Relaxed structures from a DFT study of these cases:
- bis(acetylacetonato)dioxomolybdenum adsorbed on a full inhibitor layer of aniline (bound by aniline → C6H6N* + ½ H2; 2.0 per nm²) on bare W(110)
- the reaction MoO2(acac)2 → C10H13MoO6* + H* (by C-H scission; MoO2(acac)2 = bis(acetylacetonato)dioxomolybdenum) at a full inhibitor layer of aniline (bound by aniline → C6H6N* + ½ H2; 2.0 per nm²) on bare W(110)
- bis(acetylacetonato)dioxomolybdenum adsorbed on a full inhibitor layer of aniline (bound by aniline → C6H6N* + ½ H2; 2.0 per nm²), less one molecule per cell, on bare W(110)
- the reaction MoO2(acac)2 → C10H13MoO6* + H* (by C-H scission; MoO2(acac)2 = bis(acetylacetonato)dioxomolybdenum) at a full inhibitor layer of aniline (bound by aniline → C6H6N* + ½ H2; 2.0 per nm²), less one molecule per cell, on bare W(110)

They can include metastable forms and reference structures, such as a clean host or a free molecule. Learned potentials proposed many of the starting structures, and made any amorphous part.

A slab (C28H32MoN3O6W84), relaxed in r2SCAN+rVV10 with the first 42 atoms held:
154
Lattice="12.9382 0 0 -5.9863 11.47 0 0 0 27.5" pbc="T T F"
W 3.862 0.273 6
W 11.586 0.819 6
W 6.373 1.365 6
W 1.159 1.912 6
W 8.883 2.458 6
W 3.669 3.004 6
W -1.545 3.55 6
W 6.179 4.096 6
W 0.965 4.643 6
W 8.69 5.189 6
W 3.476 5.735 6
W -1.738 6.281 6
W 5.986 6.827 6
W 0.772 7.374 6
W 8.497 7.92 6
W 3.283 8.466 6
W -1.931 9.012 6
W 5.793 9.558 6
W 0.579 10.104 6
W -4.635 10.651 6
W 3.09 11.197 6
W 0 0 8.235
W 7.724 0.546 8.235
W 2.51 1.092 8.235
W 10.235 1.639 8.235
W 5.021 2.185 8.235
W -0.193 2.731 8.235
W 7.531 3.277 8.235
W 2.317 3.823 8.235
W 10.042 4.37 8.235
W 4.828 4.916 8.235
W -0.386 5.462 8.235
W 7.338 6.008 8.235
W 2.124 6.554 8.235
W -3.09 7.101 8.235
W 4.635 7.647 8.235
W -0.579 8.193 8.235
W 7.145 8.739 8.235
W 1.931 9.285 8.235
W -3.283 9.832 8.235
W 4.441 10.378 8.235
W -0.772 10.924 8.235
W 0.947 4.628 10.446
W -1.715 6.273 10.446
W 0.775 7.366 10.433
W 8.485 7.953 10.45
W 3.843 0.262 10.496
W 11.587 0.825 10.487
W 6.362 1.333 10.472
W 1.172 1.905 10.496
W 8.856 2.46 10.459
W 3.691 3.014 10.498
W -1.565 3.548 10.467
W 6.189 4.09 10.451
W 8.691 5.22 10.455
W 3.479 5.727 10.472
W 5.966 6.824 10.484
W 3.304 8.489 10.478
W -1.951 9.005 10.478
W 5.801 9.589 10.493
W 0.587 10.1 10.487
W -4.638 10.667 10.481
W 3.105 11.211 10.513
W 7.507 3.282 12.537
W 4.997 2.219 12.625
W -0.416 5.46 12.631
W 2.159 6.564 12.572
W -3.096 7.018 12.615
W 4.693 7.65 12.643
W -0.504 8.148 12.65
W 7.137 8.736 12.596
W 1.956 9.191 12.605
W -0.759 10.821 12.649
W 2.563 1.061 12.708
W 10.211 1.697 12.697
W -0.165 2.768 12.732
W 2.253 3.911 12.7
W 10.084 4.383 12.689
W 7.379 5.988 12.651
W 0.013 0.022 12.753
W 7.695 0.582 12.784
W 4.979 4.917 12.816
W -3.274 9.865 12.799
W 4.45 10.408 12.775
O 2.64 10.493 14.002
O 0.223 11.394 14.257
N 3.81 1.81 14.393
N 10.054 3.136 14.431
N -0.547 6.892 14.396
C 8.666 7.16 14.539
C 3.817 3.214 14.646
C 2.631 5.387 14.564
C 3.998 6.032 14.6
C -1.825 7.479 14.613
C -4.416 8.645 14.591
C 11.075 2.203 14.699
C 10.587 0.839 14.766
C 0.436 1.444 14.845
C 2.558 3.923 14.808
C -2.953 6.593 14.767
C 5.57 11.221 14.795
C -0.472 2.584 14.888
H 9.191 2.866 14.891
H 7.821 6.56 14.918
H 4.024 7.094 14.904
C -1.962 8.918 14.867
C 0.007 0.08 14.976
C 5.07 3.844 14.969
H 0.18 7.232 15.019
H 7.552 8.984 14.984
C -3.276 9.465 14.998
H 4.314 1.248 15.081
C 5.134 5.255 15.062
H 1.848 5.924 15.105
H 1.458 1.622 15.156
H -2.805 5.612 15.204
H 5.253 10.259 15.204
H 9.649 0.68 15.303
H 5.91 3.224 15.267
H -1.133 9.45 15.321
H -0.238 3.437 15.519
H 1.85 3.551 15.542
H 5.981 5.748 15.517
H -5.316 10.855 15.468
H -3.409 10.353 15.605
Mo 1.545 11.361 15.641
O 7.737 1.899 15.959
O 1.346 9.331 16.006
H 8.029 4.421 16.07
O 6.04 0.243 16.996
C 8.217 2.505 16.995
H 2.212 7.213 16.984
C 7.925 3.973 17.064
H 0.51 6.729 17.07
C 0.857 8.858 17.099
O 2.813 11.116 17.238
H 6.888 4.13 17.378
C 1.25 7.448 17.44
H 8.582 4.487 17.763
C -0.448 10.859 17.819
C -0.036 9.532 17.941
C 9.275 0.522 18.049
C 8.997 1.887 17.977
H 3.608 0.251 18.066
H 1.316 7.311 18.519
H 5.121 11.084 18.623
H 9.417 2.524 18.744
C -1.538 11.405 18.69
H -0.462 8.959 18.755
C 4.207 11.45 19.1
H 4.806 0.826 19.213
H -1.893 10.674 19.413
H 3.737 10.595 19.591
H 10.461 0.73 19.842

A slab (C28H32MoN3O6W84), relaxed in r2SCAN+rVV10 with the first 42 atoms held:
154
Lattice="12.9382 0 0 -5.9863 11.47 0 0 0 27.5" pbc="T T F"
W 3.862 0.273 6
W 11.586 0.819 6
W 6.373 1.365 6
W 1.159 1.912 6
W 8.883 2.458 6
W 3.669 3.004 6
W -1.545 3.55 6
W 6.179 4.096 6
W 0.965 4.643 6
W 8.69 5.189 6
W 3.476 5.735 6
W -1.738 6.281 6
W 5.986 6.827 6
W 0.772 7.374 6
W 8.497 7.92 6
W 3.283 8.466 6
W -1.931 9.012 6
W 5.793 9.558 6
W 0.579 10.104 6
W -4.635 10.651 6
W 3.09 11.197 6
W 0 0 8.235
W 7.724 0.546 8.235
W 2.51 1.092 8.235
W 10.235 1.639 8.235
W 5.021 2.185 8.235
W -0.193 2.731 8.235
W 7.531 3.277 8.235
W 2.317 3.823 8.235
W 10.042 4.37 8.235
W 4.828 4.916 8.235
W -0.386 5.462 8.235
W 7.338 6.008 8.235
W 2.124 6.554 8.235
W -3.09 7.101 8.235
W 4.635 7.647 8.235
W -0.579 8.193 8.235
W 7.145 8.739 8.235
W 1.931 9.285 8.235
W -3.283 9.832 8.235
W 4.441 10.378 8.235
W -0.772 10.924 8.235
W 8.878 2.478 10.436
W 0.945 4.628 10.447
W 8.691 5.214 10.447
W 8.482 7.955 10.442
W 3.846 0.27 10.5
W 11.591 0.818 10.489
W 6.359 1.354 10.456
W 1.169 1.904 10.501
W 3.686 3.014 10.503
W -1.559 3.544 10.479
W 6.18 4.087 10.454
W 3.469 5.723 10.466
W -1.712 6.277 10.451
W 5.965 6.819 10.476
W 0.774 7.384 10.463
W 3.31 8.487 10.466
W -1.946 9.009 10.5
W 5.798 9.585 10.489
W 0.575 10.097 10.481
W -4.633 10.661 10.484
W 3.107 11.194 10.49
W 7.551 3.359 12.519
W 7.706 0.636 12.633
W -0.41 5.451 12.635
W 7.366 6 12.63
W 2.151 6.568 12.575
W -3.093 7.016 12.579
W 4.685 7.615 12.6
W 7.13 8.73 12.591
W -0.744 10.831 12.646
W 2.541 1.037 12.692
W 10.163 1.659 12.692
W 5.007 2.187 12.731
W -0.164 2.756 12.734
W 2.245 3.912 12.708
W 10.094 4.387 12.717
W 1.967 9.23 12.673
W 0.007 0.01 12.762
W 4.963 4.885 12.801
W -0.513 8.15 12.753
W -3.269 9.852 12.809
W 4.427 10.407 12.814
O 6.099 0.783 13.912
O 2.951 9.966 14.238
N 3.652 1.808 14.409
N 9.983 3.062 14.403
N -0.585 6.767 14.438
C 8.607 7.056 14.453
C 2.614 5.415 14.578
C 3.997 6.017 14.603
C -1.882 7.307 14.649
C 8.474 8.543 14.573
C 11.002 2.142 14.707
C 3.702 3.202 14.68
C -3.025 6.418 14.666
C 10.564 0.76 14.792
C 2.484 3.964 14.836
H 7.757 6.444 14.817
Mo 0.976 10.592 14.778
C 5.587 11.18 14.829
C 0.393 1.457 14.876
C -0.553 2.555 14.888
H 9.121 2.928 14.947
C 4.998 3.785 14.93
H 4.057 7.074 14.914
C 0.013 0.081 14.988
C 5.113 5.198 15.034
C -2.045 8.69 15.008
H 7.507 8.877 14.983
C -3.314 9.315 15.03
H 4.165 1.222 15.072
H 9.996 5.439 15.132
H 1.852 6 15.103
H 0.106 7.08 15.117
H 9.606 0.56 15.239
H 1.407 1.67 15.188
H 5.306 10.214 15.245
H 5.823 3.168 15.279
H -0.351 3.434 15.493
H 1.723 3.611 15.522
H 5.986 5.63 15.5
H -1.213 9.198 15.451
H -5.284 10.869 15.463
H -3.437 10.203 15.637
O 7.75 3.489 16.018
O -0.683 11.075 16.031
O 7.737 0.606 16.095
O 1.298 9.032 16.135
H 3.379 10.351 17.06
C 8.427 0.799 17.153
C 8.185 3.306 17.18
C -0.851 10.732 17.25
C 0.763 8.837 17.282
H 3.219 0.183 17.458
H 8.922 5.283 17.542
H 0.881 6.723 17.54
C 8.599 2.063 17.724
C 3.089 11.081 17.818
H 2.359 7.585 17.939
C -0.214 9.65 17.871
C 4.157 0.102 18.014
C 1.271 7.629 18.015
H 4.562 1.114 18.104
C 8.315 4.534 18.058
H 7.322 4.97 18.193
H 3.957 11.377 18.405
H 2.37 10.595 18.484
H 9.112 2.09 18.678
H -0.512 9.412 18.882
H 8.746 4.327 19.037
H -2.032 11.18 19.009
H 0.969 7.622 19.06

A slab (C28H32MoN3O6W84), relaxed in r2SCAN+rVV10 with the first 42 atoms held:
154
Lattice="12.9382 0 0 -5.9863 11.47 0 0 0 27.5" pbc="T T F"
W 3.862 0.273 6
W 11.586 0.819 6
W 6.373 1.365 6
W 1.159 1.912 6
W 8.883 2.458 6
W 3.669 3.004 6
W -1.545 3.55 6
W 6.179 4.096 6
W 0.965 4.643 6
W 8.69 5.189 6
W 3.476 5.735 6
W -1.738 6.281 6
W 5.986 6.827 6
W 0.772 7.374 6
W 8.497 7.92 6
W 3.283 8.466 6
W -1.931 9.012 6
W 5.793 9.558 6
W 0.579 10.104 6
W -4.635 10.651 6
W 3.09 11.197 6
W 0 0 8.235
W 7.724 0.546 8.235
W 2.51 1.092 8.235
W 10.235 1.639 8.235
W 5.021 2.185 8.235
W -0.193 2.731 8.235
W 7.531 3.277 8.235
W 2.317 3.823 8.235
W 10.042 4.37 8.235
W 4.828 4.916 8.235
W -0.386 5.462 8.235
W 7.338 6.008 8.235
W 2.124 6.554 8.235
W -3.09 7.101 8.235
W 4.635 7.647 8.235
W -0.579 8.193 8.235
W 7.145 8.739 8.235
W 1.931 9.285 8.235
W -3.283 9.832 8.235
W 4.441 10.378 8.235
W -0.772 10.924 8.235
W 0.944 4.631 10.445
W -1.718 6.275 10.449
W 0.777 7.369 10.435
W 3.845 0.262 10.495
W 11.588 0.826 10.485
W 6.361 1.335 10.459
W 1.173 1.908 10.493
W 8.855 2.458 10.461
W 3.688 3.016 10.495
W -1.569 3.551 10.473
W 6.186 4.092 10.453
W 8.688 5.22 10.462
W 3.48 5.73 10.471
W 5.966 6.824 10.483
W 8.485 7.95 10.451
W 3.308 8.491 10.48
W -1.951 9.003 10.474
W 5.804 9.59 10.494
W 0.589 10.101 10.485
W -4.637 10.668 10.48
W 3.111 11.207 10.511
W 7.487 3.251 12.545
W 5.001 2.228 12.617
W -0.418 5.469 12.632
W 2.164 6.568 12.572
W -3.086 7.035 12.617
W 4.697 7.653 12.639
W 7.148 8.73 12.596
W 1.958 9.198 12.611
W -0.768 10.821 12.636
W 0.028 0.022 12.736
W 2.567 1.069 12.713
W 10.213 1.687 12.699
W -0.166 2.77 12.723
W 2.251 3.914 12.698
W 10.107 4.369 12.716
W 7.367 6.008 12.666
W -0.5 8.157 12.652
W 7.694 0.591 12.77
W 4.959 4.919 12.817
W -3.271 9.872 12.797
W 4.443 10.426 12.787
H 8.26 4.605 13.661
O 2.631 10.489 14.026
O 0.219 11.457 14.221
N 3.826 1.833 14.386
N 10.113 3.108 14.43
N -0.535 6.892 14.393
C 3.826 3.237 14.642
C 2.614 5.395 14.571
C 3.977 6.048 14.604
C 8.68 7.185 14.557
C -1.811 7.486 14.611
C -4.397 8.667 14.603
C 11.147 2.184 14.662
C 10.656 0.81 14.756
C 0.502 1.44 14.822
C 2.558 3.93 14.804
C -2.944 6.607 14.773
C 5.651 11.205 14.804
C -0.41 2.575 14.877
H 4 7.111 14.902
C -1.938 8.928 14.856
C 0.078 0.078 14.97
H 9.269 2.874 14.954
C 5.068 3.875 14.99
H 7.837 6.598 14.953
H 0.195 7.231 15.013
H 7.578 9.009 15.006
C -3.25 9.484 14.993
H 4.335 1.275 15.074
H 1.526 1.619 15.127
C 5.114 5.282 15.076
H 1.829 5.92 15.121
H -2.811 5.633 15.233
H 5.341 10.246 15.221
H 5.909 3.266 15.307
H -1.107 9.459 15.306
H 9.786 0.677 15.389
H -5.231 10.857 15.443
H -0.193 3.421 15.521
H 1.859 3.548 15.542
H 5.952 5.785 15.535
H -3.368 10.365 15.611
Mo 1.562 11.452 15.597
O 7.901 1.915 15.882
O 1.205 9.432 15.987
H 7.62 4.439 16.207
O 6.043 0.351 16.896
C 8.154 2.565 17.044
H 2.066 7.297 16.97
C 7.981 3.911 17.079
H 0.347 6.884 17.099
C 0.782 8.992 17.118
O 2.798 11.148 17.143
C 1.126 7.57 17.45
C -0.39 11.055 17.83
H 8.232 4.474 17.965
C -0.005 9.728 18.009
C 9 0.496 18.161
H 3.839 0.734 18.174
C 8.692 1.819 18.157
H 1.213 7.43 18.528
C 4.623 0.244 18.755
H -0.386 9.211 18.88
H 8.92 2.393 19.046
H 4.607 10.851 19.031
H 5.14 1.03 19.312
C 3.654 11.292 19.334
H -1.811 11.009 19.452
H 3.018 10.472 19.681
H 9.814 0.514 20.157

A slab (C28H32MoN3O6W84, net moment 2.6 μB), relaxed in r2SCAN+rVV10 with the first 42 atoms held:
154
Lattice="12.9382 0 0 -5.9863 11.47 0 0 0 27.5" pbc="T T F"
W 3.862 0.273 6
W 11.586 0.819 6
W 6.373 1.365 6
W 1.159 1.912 6
W 8.883 2.458 6
W 3.669 3.004 6
W -1.545 3.55 6
W 6.179 4.096 6
W 0.965 4.643 6
W 8.69 5.189 6
W 3.476 5.735 6
W -1.738 6.281 6
W 5.986 6.827 6
W 0.772 7.374 6
W 8.497 7.92 6
W 3.283 8.466 6
W -1.931 9.012 6
W 5.793 9.558 6
W 0.579 10.104 6
W -4.635 10.651 6
W 3.09 11.197 6
W 0 0 8.235
W 7.724 0.546 8.235
W 2.51 1.092 8.235
W 10.235 1.639 8.235
W 5.021 2.185 8.235
W -0.193 2.731 8.235
W 7.531 3.277 8.235
W 2.317 3.823 8.235
W 10.042 4.37 8.235
W 4.828 4.916 8.235
W -0.386 5.462 8.235
W 7.338 6.008 8.235
W 2.124 6.554 8.235
W -3.09 7.101 8.235
W 4.635 7.647 8.235
W -0.579 8.193 8.235
W 7.145 8.739 8.235
W 1.931 9.285 8.235
W -3.283 9.832 8.235
W 4.441 10.378 8.235
W -0.772 10.924 8.235
W 8.871 2.469 10.446
W 0.945 4.634 10.45
W -1.721 6.276 10.449
W 0.776 7.37 10.436
W 3.853 0.269 10.508
W 11.595 0.829 10.487
W 6.373 1.348 10.453
W 1.177 1.909 10.497
W 3.694 3.014 10.509
W -1.562 3.554 10.474
W 6.179 4.083 10.469
W 8.682 5.217 10.465
W 3.48 5.725 10.475
W 5.961 6.821 10.485
W 8.479 7.951 10.452
W 3.304 8.489 10.479
W -1.959 8.993 10.466
W 5.8 9.591 10.494
W 0.59 10.098 10.473
W -4.64 10.668 10.479
W 3.12 11.213 10.489
W 7.531 3.287 12.534
W -0.422 5.481 12.639
W 2.161 6.577 12.575
W -3.097 7.04 12.618
W 4.682 7.651 12.642
W -0.506 8.171 12.645
W 7.128 8.734 12.599
W 1.936 9.215 12.613
W -0.782 10.808 12.583
W 7.769 0.6 12.663
W 2.55 1.066 12.708
W 10.211 1.703 12.705
W 5.051 2.156 12.74
W -0.157 2.775 12.725
W 2.249 3.916 12.707
W 10.118 4.388 12.712
W 7.359 6.02 12.67
W 0.002 0.028 12.755
W 4.95 4.871 12.821
W -3.288 9.881 12.795
W 4.437 10.412 12.778
H 8.273 4.637 13.652
O 6.067 0.551 13.945
O 2.582 10.547 14.003
N 3.718 1.859 14.415
N 10.09 3.145 14.432
N -0.553 6.931 14.396
C 2.591 5.438 14.579
C 3.971 6.055 14.582
C 8.66 7.197 14.559
C -1.835 7.516 14.61
C -4.432 8.677 14.598
C 11.095 2.211 14.715
C 3.751 3.26 14.679
C 10.604 0.854 14.809
C 0.451 1.455 14.849
C 2.504 3.98 14.826
C -2.96 6.633 14.781
C 5.581 11.236 14.819
C -0.454 2.591 14.884
H 9.225 2.923 14.928
H 4.019 7.121 14.871
C -1.982 8.959 14.852
C 0.019 0.093 14.976
C 5.017 3.865 14.996
H 7.822 6.607 14.961
H 0.172 7.278 15.018
H 7.538 9.013 14.995
C -3.294 9.502 14.993
H 4.212 1.297 15.111
C 5.098 5.275 15.06
H 1.823 5.99 15.129
H 1.473 1.631 15.16
H -2.822 5.659 15.239
H 5.267 10.277 15.236
H 5.842 3.24 15.334
H -1.153 9.502 15.287
H 9.68 0.71 15.352
H -0.225 3.453 15.503
H 1.777 3.606 15.539
H 5.937 5.766 15.531
H -5.3 10.867 15.458
H -3.422 10.39 15.599
Mo 1.352 11.445 15.573
O 7.728 1.978 15.725
H 7.622 4.52 16.036
O 0.927 9.418 16.015
O 5.806 0.451 16.856
C 8.073 2.619 16.861
C 7.982 3.976 16.899
H 1.7 7.302 17.126
O 2.564 11.122 17.13
H -0.04 6.969 17.16
C 0.48 9.05 17.156
C 0.747 7.625 17.547
H 8.299 4.53 17.771
C -0.642 11.18 17.797
C 8.628 1.881 17.975
C -0.287 9.849 18.017
C 8.866 0.545 18.053
H 3.515 0.749 18.097
H 0.765 7.507 18.629
C 4.36 0.394 18.694
H 8.935 2.484 18.82
H -0.681 9.374 18.905
H 4.47 10.894 18.924
H 4.83 1.277 19.132
C 3.555 11.401 19.241
H -1.995 11.211 19.482
H 2.906 10.641 19.684
H 9.792 0.674 19.997

A slab (C22H26MoN2O6W84), relaxed in r2SCAN+rVV10 with the first 42 atoms held:
141
Lattice="12.9382 0 0 -5.9863 11.47 0 0 0 27.5" pbc="T T F"
W 3.862 0.273 6
W 11.586 0.819 6
W 6.373 1.365 6
W 1.159 1.912 6
W 8.883 2.458 6
W 3.669 3.004 6
W -1.545 3.55 6
W 6.179 4.096 6
W 0.965 4.643 6
W 8.69 5.189 6
W 3.476 5.735 6
W -1.738 6.281 6
W 5.986 6.827 6
W 0.772 7.374 6
W 8.497 7.92 6
W 3.283 8.466 6
W -1.931 9.012 6
W 5.793 9.558 6
W 0.579 10.104 6
W -4.635 10.651 6
W 3.09 11.197 6
W 0 0 8.235
W 7.724 0.546 8.235
W 2.51 1.092 8.235
W 10.235 1.639 8.235
W 5.021 2.185 8.235
W -0.193 2.731 8.235
W 7.531 3.277 8.235
W 2.317 3.823 8.235
W 10.042 4.37 8.235
W 4.828 4.916 8.235
W -0.386 5.462 8.235
W 7.338 6.008 8.235
W 2.124 6.554 8.235
W -3.09 7.101 8.235
W 4.635 7.647 8.235
W -0.579 8.193 8.235
W 7.145 8.739 8.235
W 1.931 9.285 8.235
W -3.283 9.832 8.235
W 4.441 10.378 8.235
W -0.772 10.924 8.235
W 6.37 1.333 10.45
W 8.877 2.482 10.44
W 0.941 4.631 10.438
W 8.474 7.941 10.443
W 3.855 0.269 10.505
W 11.589 0.823 10.458
W 1.169 1.908 10.494
W 3.687 3.005 10.5
W -1.556 3.558 10.481
W 6.185 4.085 10.462
W 8.688 5.212 10.478
W 3.471 5.724 10.475
W -1.743 6.279 10.475
W 5.962 6.806 10.483
W 0.762 7.36 10.476
W 3.292 8.475 10.479
W -1.923 9.023 10.475
W 5.791 9.574 10.492
W 0.583 10.077 10.459
W -4.628 10.666 10.463
W 3.098 11.196 10.469
W 7.48 3.218 12.513
W 7.69 0.538 12.579
W 2.123 6.575 12.586
W -3.079 7.183 12.605
W 7.152 8.711 12.566
W 1.977 9.29 12.647
W 2.538 1.085 12.673
W 10.166 1.659 12.662
W 5.014 2.15 12.687
W -0.193 2.709 12.712
W 2.24 3.91 12.692
W 7.403 5.97 12.702
W 4.687 7.624 12.658
W -0.573 8.18 12.695
W -3.299 9.828 12.721
W 4.463 10.376 12.703
W -0.703 10.884 12.718
W -5.969 11.464 12.736
W 10.08 4.4 12.773
W 4.986 4.9 12.798
W -0.391 5.428 12.782
O 9.08 5.837 14.011
N 3.725 1.844 14.391
N 9.909 2.991 14.4
C 2.679 5.439 14.541
C 3.769 3.245 14.644
C 4.062 6.041 14.564
C -0.109 9.377 14.64
C 10.911 2.051 14.707
O -0.329 5.555 14.71
H 2.139 9.703 14.697
C 5.51 11.091 14.735
C 10.459 0.661 14.759
C 2.535 3.991 14.811
Mo -1.967 6.551 14.834
O -3.148 10.13 14.791
C 0.31 1.376 14.914
C -0.64 2.464 14.878
H 9.035 2.805 14.888
H 4.125 7.113 14.852
O -0.786 8.177 14.855
C 12.878 -0.001 14.964
C 5.053 3.835 14.95
C 5.184 5.242 15.026
H 1.879 6.022 15.016
C -0.84 10.648 15.005
H 4.146 1.263 15.113
H 5.239 10.102 15.114
H 1.32 1.609 15.232
H 9.534 0.45 15.291
H 5.871 3.19 15.257
C 1.272 9.266 15.278
H -0.442 3.388 15.416
H -5.341 10.753 15.36
H 1.794 3.655 15.53
H 6.066 5.705 15.453
H 1.484 8.226 15.514
C -2.185 10.546 15.498
H -0.213 11.264 15.649
H 7.052 8.394 15.807
O -3.31 7.644 16.01
H 1.323 9.858 16.199
O -2.423 5.072 16.256
C 8.587 7.198 16.599
C 7.488 8.194 16.798
C -2.529 10.951 16.9
H -3.505 11.439 16.938
C 9.461 4.931 16.954
C 8.442 5.884 17.053
H 9.808 2.835 17.189
H 7.89 9.138 17.165
H 4.217 0.125 17.343
H 6.704 7.831 17.461
H -2.588 10.038 17.504
H 7.558 5.635 17.626
C 9.388 3.665 17.759
H 8.37 3.439 18.073
H 10.003 3.781 18.656

A slab (C22H26MoN2O6W84), relaxed in r2SCAN+rVV10 with the first 42 atoms held:
141
Lattice="12.9382 0 0 -5.9863 11.47 0 0 0 27.5" pbc="T T F"
W 3.862 0.273 6
W 11.586 0.819 6
W 6.373 1.365 6
W 1.159 1.912 6
W 8.883 2.458 6
W 3.669 3.004 6
W -1.545 3.55 6
W 6.179 4.096 6
W 0.965 4.643 6
W 8.69 5.189 6
W 3.476 5.735 6
W -1.738 6.281 6
W 5.986 6.827 6
W 0.772 7.374 6
W 8.497 7.92 6
W 3.283 8.466 6
W -1.931 9.012 6
W 5.793 9.558 6
W 0.579 10.104 6
W -4.635 10.651 6
W 3.09 11.197 6
W 0 0 8.235
W 7.724 0.546 8.235
W 2.51 1.092 8.235
W 10.235 1.639 8.235
W 5.021 2.185 8.235
W -0.193 2.731 8.235
W 7.531 3.277 8.235
W 2.317 3.823 8.235
W 10.042 4.37 8.235
W 4.828 4.916 8.235
W -0.386 5.462 8.235
W 7.338 6.008 8.235
W 2.124 6.554 8.235
W -3.09 7.101 8.235
W 4.635 7.647 8.235
W -0.579 8.193 8.235
W 7.145 8.739 8.235
W 1.931 9.285 8.235
W -3.283 9.832 8.235
W 4.441 10.378 8.235
W -0.772 10.924 8.235
W 6.368 1.33 10.449
W 8.877 2.48 10.441
W 0.942 4.633 10.435
W 8.472 7.94 10.443
W 3.852 0.269 10.5
W 11.588 0.826 10.452
W 1.168 1.908 10.492
W 3.687 3.006 10.499
W -1.559 3.557 10.484
W 6.186 4.084 10.463
W 8.688 5.21 10.481
W 3.472 5.727 10.477
W -1.745 6.277 10.47
W 5.965 6.804 10.48
W 0.773 7.372 10.478
W 3.301 8.473 10.476
W -1.931 9.023 10.463
W 5.795 9.573 10.487
W 0.579 10.076 10.458
W -4.629 10.669 10.461
W 3.093 11.185 10.473
W 7.48 3.214 12.516
W 7.69 0.529 12.575
W 2.112 6.57 12.587
W -3.082 7.181 12.604
W 7.159 8.723 12.562
W 2.538 1.086 12.674
W 10.168 1.654 12.662
W 5.009 2.152 12.687
W -0.189 2.708 12.707
W 2.244 3.906 12.69
W 7.401 5.973 12.704
W 4.691 7.601 12.671
W -0.587 8.161 12.668
W -3.29 9.826 12.724
W 4.457 10.403 12.701
W -0.708 10.882 12.692
W -5.972 11.459 12.734
W 10.074 4.404 12.784
W 4.983 4.904 12.8
W -0.39 5.419 12.776
W 1.948 9.283 12.783
H 3.688 9.012 13.731
O 9.064 5.848 14.018
N 3.718 1.831 14.393
N 9.899 2.976 14.403
C 2.679 5.429 14.547
C 4.062 6.029 14.589
C 10.905 2.038 14.706
C 3.762 3.23 14.653
O -0.327 5.548 14.7
C -0.062 9.384 14.654
C 10.469 0.64 14.774
C 2.533 3.982 14.813
Mo -1.958 6.559 14.818
O -0.687 8.171 14.803
O -3.116 10.132 14.791
C 5.528 11.082 14.789
C 0.316 1.39 14.894
C -0.649 2.465 14.871
H 9.029 2.788 14.897
H 4.126 7.086 14.907
C 1.391 9.318 14.927
C 12.894 0.011 14.965
C 5.049 3.815 14.952
C 5.184 5.222 15.037
H 1.88 6.017 15.017
C -0.802 10.638 15.004
H 4.15 1.247 15.106
H 1.324 1.631 15.209
H 5.867 3.166 15.25
H 5.277 10.116 15.218
H 9.54 0.424 15.296
H -0.457 3.393 15.404
H 1.767 10.206 15.439
H -5.312 10.78 15.368
H 1.78 3.645 15.519
H 6.069 5.68 15.461
H 1.637 8.418 15.494
C -2.145 10.54 15.495
H -0.171 11.262 15.637
H 7.129 8.46 15.851
O -3.248 7.66 16.028
O -2.418 5.059 16.233
C 8.643 7.226 16.622
C 7.564 8.241 16.837
C 9.466 4.93 16.928
C -2.481 10.946 16.899
H -3.461 11.426 16.945
C 8.473 5.912 17.056
H 7.986 9.173 17.213
H 4.264 0.127 17.333
H 10.127 2.955 17.407
H 8.357 3.169 17.439
H 6.777 7.886 17.5
H -2.525 10.034 17.506
H 7.587 5.671 17.629
C 9.319 3.632 17.674
H 9.331 3.807 18.753
